Relaxed crystal structures

Sr2CoH5 (I4mm), relaxed in r2SCAN:
{"group": "I4mm", "cell": {"a": 5.218, "c": 7.523}, "sites": [["Sr", "4b", 0, 0.5, 0], ["Co", "2a", 0, 0, 0.2379], ["H", "2a", 0, 0, 0.0194], ["H", "8c", 0.2116, 0.2116, 0.2543]]}

SrY2H6 (P-3m1), relaxed in r2SCAN:
{"group": "P-3m1", "cell": {"a": 3.782, "c": 9.462}, "sites": [["Sr", "1a", 0, 0, 0], ["Y", "2d", "1/3", "2/3", 0.3449], ["H", "2c", 0, 0, 0.2699], ["H", "2d", "1/3", "2/3", 0.1103], ["H", "2d", "1/3", "2/3", 0.5857]]}

SrRuH3 (Pm-3m), relaxed in r2SCAN:
{"group": "Pm-3m", "cell": {"a": 3.749}, "sites": [["Sr", "1a", 0, 0, 0], ["Ru", "1b", 0.5, 0.5, 0.5], ["H", "3c", 0, 0.5, 0.5]]}

Sr2RuH4 (I4/mmm), relaxed in r2SCAN:
{"group": "I4/mmm", "cell": {"a": 5.36, "c": 7.317}, "sites": [["Sr", "4d", 0, 0.5, 0.25], ["Ru", "2a", 0, 0, 0], ["H", "8h", 0.2284, 0.2284, 0]]}

Sr2RuH5 (P4/mmm), relaxed in r2SCAN:
{"group": "P4/mmm", "cell": {"a": 5.421, "c": 3.674}, "sites": [["Sr", "2e", 0, 0.5, 0.5], ["Ru", "1a", 0, 0, 0], ["H", "4j", 0.2265, 0.2265, 0], ["H", "1b", 0, 0, 0.5]]}
